Relaxed surfaces of HgCdTa2O7 (Imma)

Miller indices refer to the conventional cell with roughly a = 7.4 Å, b = 7.4 Å, c = 10.4 Å. A slab's termination, or an adsorbate's site, needn't be the most stable one. Unless it was free, the lattice is the bulk crystal's, which may come from another functional.

A (101) slab (4 Cd, 4 Hg, 28 O and 8 Ta atoms), relaxed in r2SCAN with the first 16 atoms held:
44
Lattice="7.308 0 0 3.654 6.4116 0 0 0 27.0157" pbc="T T F"
Ta 3.654 2.08 11.603
Ta 7.308 2.08 11.603
Ta 5.481 5.286 11.603
Cd 9.135 5.286 11.603
O 0.406 0.187 11.977
O 3.248 0.187 11.977
O 1.827 2.667 12.022
O 4.06 2.341 13.515
O 6.902 2.341 13.515
O 5.481 4.738 13.501
O 9.135 5.292 13.897
Cd 1.827 3.12 14.635
Ta 5.481 3.12 14.635
Hg 3.654 6.326 14.635
Hg 7.308 6.326 14.635
O 1.827 0.949 15.374
O 3.347 0.64 7.539
O 7.615 0.64 7.539
Cd 5.481 0.996 8.066
O 5.481 3.268 8.066
Hg 3.662 4.18 8.542
Hg 7.3 4.18 8.542
Ta 1.827 0.867 8.591
O 9.135 5.093 9.142
O 5.481 5.749 9.681
O 3.111 1.932 9.786
O 7.851 1.932 9.786
O 5.481 1.462 11.272
O 4.05 4.005 11.305
O 6.912 4.005 11.305
O 3.925 4.001 15.804
O 7.037 4.001 15.804
O 5.481 1.723 15.895
Cd 1.827 0.785 17.585
Ta 3.707 4.262 17.626
Ta 7.255 4.262 17.626
O 7.604 6.246 17.565
O 10.665 6.246 17.565
O 9.135 4.027 17.924
Ta 5.481 1.056 18.149
O 4.048 2.513 18.232
O 6.914 2.513 18.232
O 5.481 4.866 18.222
O 5.481 0.562 19.805

A (100) slab (6 Cd, 6 Hg, 42 O and 12 Ta atoms), relaxed in r2SCAN:
66
Lattice="7.308 0 0 0 10.4352 0 0 0 26.0788" pbc="T T F"
Ta 1.827 2.547 7.595
O 0.452 1.447 7.708
O 3.202 1.447 7.708
O 3.682 9.083 7.777
O 7.28 9.083 7.777
Cd 1.827 8.059 7.963
O 5.481 0.667 9.101
O 1.827 3.325 9.207
Ta 3.729 10.283 9.171
Ta 7.233 10.283 9.171
O 1.827 6.352 9.342
Hg 3.753 5.297 9.416
Hg 7.209 5.297 9.416
O 5.481 7.012 9.393
O 1.827 10.069 9.444
O 5.481 4.082 9.484
O 0.329 1.466 10.578
O 3.325 1.466 10.578
O 4.079 9.128 10.634
O 6.882 9.128 10.634
Cd 5.481 2.414 11.002
Ta 5.481 7.74 11.094
Ta 1.827 2.466 11.22
Cd 1.827 7.654 11.36
O 0.5 3.914 11.637
O 3.154 3.914 11.637
O 3.985 6.579 11.654
O 6.977 6.579 11.654
O 5.481 1.203 13.039
O 1.827 1.818 13.039
O 5.481 4.571 13.039
Ta 0.017 5.148 13.039
Ta 3.637 5.148 13.039
O 1.827 5.987 13.039
O 5.481 8.483 13.039
O 1.827 9.158 13.039
Hg 3.742 10.286 13.039
Hg 7.22 10.286 13.039
O 0.5 3.914 14.442
O 3.154 3.914 14.442
O 3.985 6.579 14.424
O 6.977 6.579 14.424
Cd 1.827 7.654 14.719
Ta 1.827 2.466 14.859
Ta 5.481 7.74 14.985
Cd 5.481 2.414 15.077
O 4.079 9.128 15.445
O 6.882 9.128 15.445
O 0.329 1.466 15.501
O 3.325 1.466 15.501
O 5.481 4.082 16.595
O 1.827 10.069 16.635
Hg 3.753 5.297 16.663
Hg 7.209 5.297 16.663
O 1.827 6.352 16.737
O 5.481 7.012 16.686
O 1.827 3.325 16.872
Ta 3.729 10.283 16.907
Ta 7.233 10.283 16.907
O 5.481 0.667 16.978
Cd 1.827 8.059 18.116
O 3.682 9.083 18.302
O 7.28 9.083 18.302
O 0.452 1.447 18.371
O 3.202 1.447 18.371
Ta 1.827 2.547 18.484

A (101) slab (4 Cd, 4 Hg, 28 O and 8 Ta atoms), relaxed in r2SCAN with the first 18 atoms held:
44
Lattice="7.308 0 0 3.654 6.4116 0 0 0 25.5503" pbc="T T F"
O 5.481 1.493 11.197
O 4.06 3.973 11.243
O 6.902 3.973 11.243
Ta 3.654 2.08 11.616
Ta 7.308 2.08 11.616
Ta 5.481 5.286 11.616
Cd 9.135 5.286 11.616
O 0.406 0.187 11.99
O 3.248 0.187 11.99
O 1.827 2.667 12.036
O 4.06 2.341 13.528
O 6.902 2.341 13.528
O 5.481 4.738 13.515
O 9.135 5.292 13.91
Cd 1.827 3.12 14.649
Ta 5.481 3.12 14.649
Hg 3.654 6.326 14.649
Hg 7.308 6.326 14.649
O 0.251 0.242 7.709
O 3.403 0.242 7.709
O 1.827 2.778 7.675
O 5.481 3.252 8.138
Cd 5.481 0.995 8.429
Ta 1.827 1.031 8.455
Hg 3.635 4.273 8.496
Hg 7.327 4.273 8.496
O 9.135 5.217 9.316
O 3.159 1.814 9.846
O 7.803 1.814 9.846
O 5.481 5.847 9.827
O 1.827 0.984 15.414
O 5.481 1.517 16.04
O 4.018 3.875 16.017
O 6.944 3.875 16.017
Cd 1.827 0.892 17.615
Ta 5.481 1.043 17.799
Ta 3.711 4.125 17.807
Ta 7.251 4.125 17.807
O 7.781 6.026 17.989
O 10.488 6.026 17.989
O 9.135 3.692 18.07
O 4.127 2.314 18.427
O 6.835 2.314 18.427
O 5.481 4.682 18.421

A (011) slab (8 Cd, 8 Hg, 56 O and 16 Ta atoms), relaxed in r2SCAN with the first 34 atoms held:
88
Lattice="7.3797 0 0 -0.1464 12.8655 0 0 0 27.2988" pbc="T T F"
O 3.593 0.475 11.534
O 2.175 2.899 11.534
O 5.033 2.944 11.526
O 7.21 6.907 11.534
O 5.791 9.332 11.534
O 1.27 9.377 11.526
O 7.273 2.628 13.009
O 5.855 5.052 13.009
O 3.51 9.06 13.009
O 2.092 11.485 13.009
O 1.262 5.055 13.059
O 4.879 11.488 13.059
Ta 1.738 3.175 13.436
Ta 5.428 3.175 13.436
Hg 3.546 6.391 13.436
Ta 7.236 6.391 13.436
Ta 1.665 9.608 13.436
Ta 5.355 9.608 13.436
Ta 3.473 12.824 13.436
Hg 7.163 12.824 13.436
O 2.214 1.295 13.813
O 5.83 7.728 13.813
O 5 1.298 13.863
O 3.582 3.723 13.863
O 1.237 7.731 13.863
O 7.199 10.155 13.863
O 5.822 3.406 15.346
O 1.301 3.451 15.338
O 7.263 5.876 15.338
O 2.059 9.839 15.346
O 4.918 9.884 15.338
O 3.499 12.308 15.338
O 3.552 6.395 15.661
O 7.169 12.828 15.661
Hg 2.135 9.382 8.595
O 0.868 7.827 8.856
Hg 5.858 3.877 9.002
O 3.881 3.599 9.082
O 6.924 10.294 9.336
O 5.186 1.061 9.41
O 2.176 1.176 9.409
O 0.433 3.927 9.44
O 3.354 10.702 9.517
Hg 5.788 12.011 9.55
O 5.496 7.659 9.589
Ta 3.65 1.946 10.211
Ta 7.041 8.585 10.195
Hg 1.768 5.267 10.376
Cd 0.302 1.957 10.562
Cd 1.811 11.905 10.572
Cd 3.743 8.718 10.718
Cd 5.317 5.813 10.824
O 3.281 6.478 11.284
O -0.007 12.825 11.353
Cd 5.373 1.053 16.234
Cd 3.557 4.154 16.246
Cd 7.17 10.606 16.243
Hg 1.754 1.024 16.345
Ta 7.249 4.233 16.348
Cd 1.607 7.495 16.255
Ta 3.484 10.678 16.347
Hg 5.372 7.462 16.366
O 3.53 2.057 16.796
O 7.145 8.504 16.796
O 7.165 2.552 17.561
O 5.726 4.991 17.558
O 1.295 5.082 17.58
O 3.392 8.976 17.558
O 1.968 11.424 17.561
O 4.913 11.504 17.581
Ta 7.217 2.133 19.389
Ta 5.393 5.241 19.387
Ta 1.596 5.255 19.43
Ta 3.452 8.566 19.388
Ta 1.633 11.676 19.39
Ta 5.216 11.685 19.43
O 1.173 0.687 19.481
O 4.789 7.119 19.469
O 5.919 0.68 19.604
O 3.492 4.827 19.607
O 2.155 7.114 19.612
O 7.11 11.26 19.608
O 5.866 3.431 19.932
O 2.103 9.866 19.934
O 1.141 3.44 19.981
O 7.17 5.744 19.978
O 4.758 9.87 19.979
O 3.41 12.176 19.981

A (211) slab (8 Cd, 8 Hg, 56 O and 16 Ta atoms), relaxed in r2SCAN with the first 32 atoms held:
88
Lattice="7.3797 0 0 -3.6203 12.1724 0 0 0 27.5543" pbc="T T F"
Cd 0.145 1.009 11.58
Hg 3.835 1.009 11.58
Ta -1.665 7.095 11.58
Cd 2.025 7.095 11.58
O -0.283 3.584 11.768
O 4.31 3.632 11.779
O -0.221 8.027 12.547
O 2.06 9.527 12.546
O 4.301 8.011 12.59
O 2.032 1.574 12.756
O -1.69 5.725 12.998
Hg 2.026 3.762 13.162
Ta 5.716 3.762 13.162
Ta 0.216 9.848 13.162
Ta 3.906 9.848 13.162
O 5.742 1.798 13.326
O 2.02 5.95 13.568
O 3.511 11.685 13.734
O -1.628 10.169 13.777
O 0.653 11.668 13.777
O -0.258 3.891 14.544
O 4.335 3.94 14.556
Cd 2.027 0.428 14.744
Ta 5.717 0.428 14.744
Hg 0.217 6.514 14.744
Cd 3.907 6.514 14.744
O 0.692 9.137 14.943
O 3.478 9.089 14.931
O -0.219 1.36 15.71
O 2.062 2.86 15.71
O 4.302 1.344 15.753
O -1.586 7.079 15.92
O 1.986 1.045 6.874
O 0.334 5.7 8.381
O 3.627 5.702 8.405
Ta 1.962 1.677 8.479
Hg 3.852 7.758 8.451
O -0.224 10.052 8.646
O 0.316 2.612 8.744
Cd 0.207 7.838 8.673
O 4.286 9.791 8.653
Cd 5.663 1.855 8.804
O 3.627 2.574 8.805
O 5.671 4.036 9.412
O 1.789 0.199 9.67
Ta 0.138 4.533 9.779
Ta 3.854 4.523 9.85
O 1.971 8.33 9.821
Ta -1.648 10.35 9.792
Hg 2.027 10.431 10.044
O -1.562 8.33 10.142
O 1.993 4.114 10.193
O 5.641 0.413 10.462
O -0.12 6.085 10.867
O 4.138 6.122 10.857
O -0.325 10.529 11.394
O -3.01 10.576 11.407
Hg -1.585 9.211 16.247
Ta 2.082 9.243 16.231
O 2.1 11.196 16.176
Ta 3.868 3.178 16.293
Ta 0.223 3.158 16.381
O 2.233 7.331 16.61
O -1.483 11.376 16.668
O 5.734 3.49 16.959
O 0.5 5.109 16.986
O 3.271 4.795 17.208
O 0.686 9.434 17.686
O 3.564 9.441 17.785
Cd 0.572 12.088 17.832
Hg -3.037 12.088 17.869
O 3.486 2.052 17.962
O 0.92 2.741 18.128
Cd 5.312 5.431 18.147
Ta 1.707 6.045 18.073
O 6.278 0.349 18.915
O 3.645 6.884 18.923
O 0.473 7.172 18.926
Ta 2.602 3.124 19.344
Ta 3.826 8.633 19.397
Hg 5.739 2.224 19.492
Ta 0.295 9.186 19.497
O 1.847 4.897 19.57
O 4.533 3.874 19.688
O 0.075 10.952 19.692
O -1.699 8.828 19.826
O 2.149 9.014 20.24
O 2.283 2.098 20.7

A (101) slab (12 Cd, 12 Hg, 84 O and 24 Ta atoms), relaxed in r2SCAN with the first 48 atoms held:
132
Lattice="12.6993 0 0 -6.2252 11.0689 0 0 0 27.0432" pbc="T T F"
O 8.453 3.597 11.656
O 2.145 7.286 11.656
O -4.163 10.976 11.656
Hg 1.007 1.722 12.394
Cd 7.357 1.722 12.394
Ta 4.203 3.567 12.394
Hg 10.552 3.567 12.394
Cd 1.049 5.412 12.394
Hg 7.398 5.412 12.394
Ta -2.105 7.257 12.394
Hg 4.244 7.257 12.394
Hg 1.09 9.101 12.394
Cd 7.44 9.101 12.394
Hg -2.064 10.946 12.394
Ta 4.286 10.946 12.394
O -0.048 3.537 13.133
O 6.343 7.227 13.133
O 0.035 10.916 13.133
O 9.678 1.268 13.515
O 3.386 2.17 13.528
O 5.823 3.522 13.515
O 3.37 4.957 13.515
O -2.922 5.86 13.528
O -0.485 7.212 13.515
O -2.939 8.647 13.515
O 3.469 9.55 13.528
O 5.906 10.901 13.515
O 7.586 2.113 15.008
O 1.278 5.803 15.008
O -5.031 9.493 15.008
O 1.22 1.282 15.053
O 10.065 3.536 15.053
O 7.611 4.972 15.053
O 3.756 7.226 15.053
O 1.303 8.661 15.053
O -2.552 10.916 15.053
Ta 3.109 1.698 15.427
Ta 9.459 1.698 15.427
Cd -0.045 3.542 15.427
Ta 6.305 3.542 15.427
Ta 3.151 5.387 15.427
Ta 9.501 5.387 15.427
Ta -0.003 7.232 15.427
Cd 6.346 7.232 15.427
Ta -3.157 9.077 15.427
Ta 3.192 9.077 15.427
Cd 0.038 10.922 15.427
Ta 6.388 10.922 15.427
O 5.295 5.433 7.336
O 6.889 0.863 8.121
O 0.529 4.582 8.121
O -2.784 8.544 8.651
O 5.741 10.986 8.651
O 9.641 1.299 8.809
O -2.922 5.84 8.816
O -0.44 7.195 8.808
O 3.451 9.541 8.816
O 3.546 2.443 8.859
O 7.135 8.581 8.943
O 6.215 3.483 9.065
O 3.144 5.278 9.064
Ta 5.279 5.406 9.069
Ta 8.238 0.042 9.234
O 0.746 2.104 9.25
O -1.746 3.529 9.247
Ta -0.848 5.356 9.234
O 0.86 9.432 9.247
O -1.603 10.906 9.249
Ta 11.529 1.658 9.349
Ta 5.501 1.763 9.347
Ta 1.994 3.814 9.347
Ta 8.574 7.302 9.333
Ta -1.052 9.017 9.349
Ta 5.315 9.208 9.333
Cd 8.553 3.934 9.441
O 7.186 5.94 9.447
O 4.808 7.331 9.446
Cd 2.39 7.539 9.441
Cd 2.459 0.585 9.589
O 7.066 1.042 10.429
O 0.599 4.826 10.429
O 11.377 1.31 11.148
O -1.513 5.97 11.081
O -1.281 8.714 11.148
O 2.874 10.831 11.082
O 4.929 2.058 11.171
O 2.532 3.46 11.171
O 4.957 4.857 11.161
O -3.831 7.554 11.155
O 5.392 9.588 11.155
O 4.991 2.084 15.737
O 2.524 3.527 15.737
O -1.318 5.772 15.703
O -3.788 7.214 15.715
O 5.074 9.459 15.715
O 2.606 10.905 15.703
O 11.346 1.305 15.761
O 5.042 5.001 15.781
O -1.27 8.684 15.761
O 9.075 2.097 17.241
O 6.858 3.391 17.248
O 2.749 5.796 17.247
O 0.533 7.091 17.242
O -3.552 9.476 17.244
O -5.771 10.772 17.244
O 9.277 4.989 17.344
O 2.955 8.687 17.344
O 2.874 1.295 17.354
O 6.362 0.02 17.889
O 0.051 3.711 17.888
O 6.444 7.401 17.888
Ta 8.495 3.671 18.436
Ta 2.188 7.36 18.436
Ta -4.125 11.043 18.44
Hg 5.238 1.737 18.484
Hg 2.098 3.572 18.484
Hg -1.069 5.422 18.493
Hg 8.487 7.259 18.492
Hg 5.319 9.113 18.492
Hg 2.177 10.951 18.493
Cd 5.275 5.404 18.941
Cd 11.58 1.709 18.963
O 4.129 3.444 18.962
O -2.181 7.125 18.968
Cd -1.036 9.088 18.963
O 4.206 10.817 18.967
O 0.9 0.936 19.491
O 9.916 3.091 19.491
O 7.305 4.647 19.483
O 3.619 6.8 19.485
O 0.986 8.317 19.489
O -2.701 10.467 19.493

A (110) slab (8 Cd, 8 Hg, 56 O and 16 Ta atoms), relaxed in r2SCAN with the first 30 atoms held:
88
Lattice="10.4352 0 0 0 10.4378 0 0 0 25.3988" pbc="T T F"
Ta 2.609 2.507 11.395
Cd 7.826 2.507 11.395
Ta 0 5.117 11.395
Hg 5.218 5.117 11.395
Cd 2.609 7.726 11.395
Ta 7.826 7.726 11.395
Hg 0 10.336 11.395
Ta 5.218 10.336 11.395
O 1.323 3.83 12.089
O 6.541 9.049 12.089
O 1.951 1.177 12.699
O 5.939 1.177 12.699
O 9.165 1.177 12.699
O 3.894 3.175 12.731
O 9.112 4.398 12.668
O 0.721 6.396 12.699
O 3.947 6.396 12.699
O 7.169 6.396 12.699
O 9.112 8.394 12.731
O 3.894 9.617 12.668
O 6.541 3.743 13.31
O 1.323 8.962 13.31
Hg 0 2.456 14.004
Ta 5.218 2.456 14.004
Cd 2.609 5.066 14.004
Ta 7.826 5.066 14.004
Ta 0 7.675 14.004
Hg 5.218 7.675 14.004
Ta 2.609 10.284 14.004
Cd 7.826 10.284 14.004
O 6.919 1.182 7.374
O 0.59 1.501 7.36
O 9.004 9.504 7.434
Hg 5.554 2.565 7.742
O 8.841 3.638 7.69
O 3.871 3.659 7.668
Cd 2.534 1.98 7.942
O 6.17 8.896 7.895
O 1.242 4.132 8.081
O 3.857 6.518 8.312
Ta 10.1 2.611 8.55
Ta 7.664 10.319 8.499
Hg 0.136 9.133 8.628
Ta 2.661 4.996 8.852
Ta 5.211 7.733 8.92
Cd 7.95 4.968 9.155
O 8.917 1.235 9.315
O 1.395 2.071 9.937
O 6.503 6.824 9.895
O 6.37 0.342 9.969
O 8.207 8.947 9.987
O 1.55 5.913 10.126
O 9.805 3.788 10.173
O 3.364 3.976 10.221
O 4.388 8.747 10.206
O 6.509 3.837 10.275
O 1.311 9.123 10.262
O 9.101 6.38 10.661
O 3.915 1.185 10.764
O 9.132 6.388 14.635
O 3.884 1.193 14.738
O 1.292 3.736 15.124
O 6.528 8.887 15.137
O 8.581 3.597 15.177
O 4.587 3.784 15.226
O 9.606 9.263 15.193
O 6.768 1.66 15.272
O 1.152 7.231 15.43
O 2.99 9.064 15.412
O 1.285 0.749 15.504
O 6.612 5.502 15.462
O 3.699 6.338 16.084
Cd 2.733 2.605 16.244
Ta 7.878 2.577 16.547
Ta 10.429 10.278 16.479
Ta 4.882 4.962 16.849
Hg 5.354 8.878 16.77
Ta 2.446 7.692 16.9
O 9.075 1.055 17.087
O 6.459 3.441 17.317
Cd 7.751 5.593 17.457
O 0.952 9.115 17.504
O 3.623 3.934 17.708
O 9.088 3.914 17.731
Hg 0.336 5.008 17.657
O 5.807 6.072 18.038
O 1.701 6.391 18.024
O 3.786 8.507 17.965
